Relaxed point defects in Fe2V9Mn8 (R3)

Each is one defect in a periodic cell, named by the atoms that it adds and removes. Nearby atoms may have rearranged, and its site needn't be the most stable one. Unless it was free, the lattice is the bulk crystal's, which may come from another functional.

One V vacancy (Fe8Mn32V35, net moment 26.4 μB), relaxed in r2SCAN:
75
Lattice="0 0 -10.3069 9.17 5.2943 -3.4356 9.17 -5.2943 3.4356" pbc="T T T"
V 8.218 3.098 -12.032
Mn 5.788 2.784 -11.159
V 7.246 0.855 -10.301
V 14.508 1.661 -10.316
V 10.598 3.387 -10.277
Mn 12.073 1.392 -9.451
Mn 8.685 -1.11 -9.443
Mn 15.932 -0.28 -9.431
Mn 4.833 0.566 -9.434
Fe 8.231 3.126 -9.414
V 6.283 -1.41 -8.594
V 13.522 -0.558 -8.576
V 2.373 0.28 -8.616
V 9.62 1.161 -8.556
V 5.844 2.795 -8.558
Fe 9.169 5.294 -8.502
Mn 10.71 3.3 -7.764
Fe 7.723 -3.326 -7.728
Mn 3.868 -1.672 -7.735
Mn 11.092 -0.85 -7.727
Mn 7.239 0.831 -7.709
Mn 14.48 1.67 -7.733
V 12.552 -2.796 -6.864
V 8.683 -1.126 -6.87
V 4.802 0.553 -6.869
V 12.066 1.399 -6.855
V 15.97 -0.264 -6.84
Mn 8.278 3.239 -6.804
Mn 10.133 -3.063 -5.999
Mn 6.273 -1.39 -6.001
Mn 13.509 -0.552 -6.013
Fe 2.385 0.288 -6.004
Mn 9.669 1.103 -5.997
Mn 5.768 2.781 -5.995
V 7.747 -3.373 -5.179
V 3.871 -1.665 -5.159
V 7.257 0.881 -5.167
V 14.483 1.689 -5.154
V 10.491 3.428 -5.155
V 11.099 -0.845 -5.136
Mn 9.171 -5.289 -4.318
Mn 12.549 -2.781 -4.294
Mn 8.687 -1.108 -4.291
Mn 15.834 -0.243 -4.328
Mn 4.815 0.559 -4.275
Mn 12.055 1.413 -4.29
Fe 8.189 3.032 -4.214
V 2.327 0.258 -3.456
V 10.114 -3.108 -3.393
V 6.29 -1.402 -3.435
V 13.518 -0.553 -3.416
V 9.648 1.122 -3.421
V 5.794 2.784 -3.423
Fe 7.745 -3.359 -2.567
Mn 3.855 -1.665 -2.575
Mn 11.104 -0.83 -2.571
Mn 7.237 0.826 -2.552
Mn 14.487 1.668 -2.578
Mn 10.617 3.351 -2.56
V 12.538 -2.796 -1.707
V 8.683 -1.12 -1.71
V 16.075 -0.313 -1.721
V 4.807 0.555 -1.716
V 12.067 1.405 -1.704
Mn 13.535 -0.555 -0.855
Fe 2.426 0.293 -0.855
Mn 9.655 1.118 -0.852
Mn 10.157 -3 -0.842
Mn 6.276 -1.397 -0.842
V 7.769 -3.418 -0.02
V 3.84 -1.659 -0.01
V 11.094 -0.831 0.024
Mn 12.541 -2.788 0.862
V 10.102 -3.145 1.752
Fe 9.172 -5.289 3.317

One Mn vacancy (Fe8Mn31V36, net moment 20.2 μB), relaxed in r2SCAN:
75
Lattice="0 0 -10.3069 9.17 5.2943 -3.4356 9.17 -5.2943 3.4356" pbc="T T T"
V 8.236 3.14 -12.04
Mn 5.792 2.783 -11.164
V 7.243 0.85 -10.307
V 14.491 1.675 -10.302
V 10.558 3.426 -10.276
Fe 0 0 -10.231
Mn 8.686 -1.11 -9.448
Mn 15.872 -0.288 -9.433
Mn 4.819 0.559 -9.432
Mn 12.057 1.409 -9.448
Fe 8.198 3.047 -9.446
V 6.287 -1.41 -8.586
V 13.52 -0.557 -8.572
V 2.333 0.268 -8.605
V 9.645 1.126 -8.589
V 5.799 2.786 -8.59
Fe 7.743 -3.374 -7.71
Mn 3.863 -1.67 -7.728
Mn 11.101 -0.836 -7.729
Mn 7.241 0.829 -7.718
Mn 14.484 1.667 -7.731
Mn 10.62 3.345 -7.719
V 12.545 -2.798 -6.867
V 8.683 -1.122 -6.869
V 4.813 0.554 -6.872
V 12.064 1.401 -6.859
V 8.22 3.1 -6.897
V 16.028 -0.268 -6.84
Mn 10.155 -3.013 -5.998
Mn 6.277 -1.401 -5.997
Mn 13.531 -0.557 -6.012
Fe 2.432 0.282 -6.01
Mn 9.655 1.115 -6.013
Mn 5.788 2.783 -6.013
Fe 0 0 -5.283
V 7.771 -3.408 -5.169
V 3.858 -1.665 -5.155
V 7.247 0.856 -5.15
V 14.493 1.673 -5.153
V 11.097 -0.842 -5.136
V 10.589 3.384 -5.113
Mn 12.542 -2.789 -4.295
Mn 8.684 -1.114 -4.293
Mn 15.927 -0.281 -4.284
Mn 4.831 0.562 -4.282
Mn 12.065 1.393 -4.294
Fe 8.22 3.098 -4.275
V 2.375 0.274 -3.462
V 10.094 -3.158 -3.405
V 6.284 -1.403 -3.436
V 13.522 -0.56 -3.424
V 9.644 1.123 -3.431
V 5.8 2.786 -3.433
Fe 7.71 -3.329 -2.574
Mn 3.866 -1.673 -2.577
Mn 11.092 -0.851 -2.576
Mn 0 0 -2.612
Mn 7.245 0.842 -2.561
Mn 14.479 1.669 -2.577
Mn 10.653 3.301 -2.562
V 12.543 -2.799 -1.718
V 8.683 -1.121 -1.719
V 15.976 -0.274 -1.678
V 4.805 0.554 -1.714
V 12.062 1.399 -1.7
Mn 13.514 -0.557 -0.858
Mn 9.654 1.122 -0.86
Mn 10.133 -3.064 -0.848
Mn 6.268 -1.391 -0.847
Fe 2.377 0.276 -0.839
V 7.745 -3.375 -0.026
V 3.857 -1.665 0.002
V 11.095 -0.842 0.012
Mn 12.547 -2.785 0.858
V 10.115 -3.11 1.758

One Fe vacancy (Fe7Mn32V36, net moment 21.1 μB), relaxed in r2SCAN:
75
Lattice="0 0 -10.3069 9.17 5.2943 -3.4356 9.17 -5.2943 3.4356" pbc="T T T"
V 8.232 3.131 -12.037
Mn 5.79 2.78 -11.151
V 7.244 0.85 -10.298
V 14.481 1.679 -10.293
V 10.554 3.431 -10.273
Mn 0 0 -10.123
Mn 8.688 -1.107 -9.44
Mn 15.817 -0.293 -9.424
Mn 4.825 0.561 -9.421
Mn 12.053 1.412 -9.436
Fe 8.199 3.049 -9.434
V 6.288 -1.407 -8.575
V 13.511 -0.556 -8.559
V 2.343 0.269 -8.601
V 9.646 1.131 -8.58
V 5.804 2.788 -8.58
Fe 7.717 -3.337 -7.709
Mn 3.868 -1.67 -7.715
Mn 11.102 -0.827 -7.721
Mn 7.242 0.834 -7.709
Mn 14.479 1.671 -7.718
Mn 10.617 3.349 -7.707
V 12.554 -2.791 -6.857
V 8.682 -1.109 -6.86
V 4.812 0.554 -6.862
V 8.22 3.101 -6.885
V 16.035 -0.267 -6.838
V 12.062 1.406 -6.848
Mn 10.178 -2.963 -5.988
Mn 6.272 -1.396 -5.985
Mn 13.536 -0.556 -6.001
Fe 2.431 0.282 -5.999
Mn 9.657 1.116 -6.005
Mn 5.785 2.783 -6.004
Fe 0 0 -5.262
V 7.766 -3.4 -5.165
V 3.854 -1.662 -5.144
V 11.104 -0.834 -5.124
V 7.245 0.855 -5.139
V 14.497 1.67 -5.145
V 10.585 3.39 -5.091
Mn 12.548 -2.785 -4.282
Mn 8.683 -1.11 -4.279
Mn 15.932 -0.28 -4.271
Mn 4.827 0.561 -4.273
Mn 12.073 1.388 -4.285
Fe 8.202 3.057 -4.273
V 10.092 -3.165 -3.402
V 6.284 -1.404 -3.427
V 13.527 -0.56 -3.412
V 2.375 0.274 -3.45
V 9.646 1.113 -3.422
V 5.79 2.779 -3.424
Fe 7.711 -3.33 -2.563
Mn 3.868 -1.676 -2.568
Mn 11.091 -0.856 -2.565
Mn 0 0 -2.573
Mn 14.478 1.667 -2.569
Mn 10.685 3.256 -2.552
Mn 7.244 0.835 -2.549
V 12.538 -2.801 -1.709
V 8.683 -1.126 -1.709
V 15.983 -0.273 -1.655
V 4.807 0.552 -1.704
V 12.066 1.39 -1.688
Mn 10.131 -3.068 -0.836
Mn 6.271 -1.394 -0.838
Mn 13.505 -0.561 -0.85
Fe 2.422 0.28 -0.838
Mn 9.654 1.115 -0.846
V 7.746 -3.375 -0.014
V 3.869 -1.67 0.011
V 11.091 -0.846 0.024
Mn 12.545 -2.783 0.867
V 10.112 -3.116 1.78
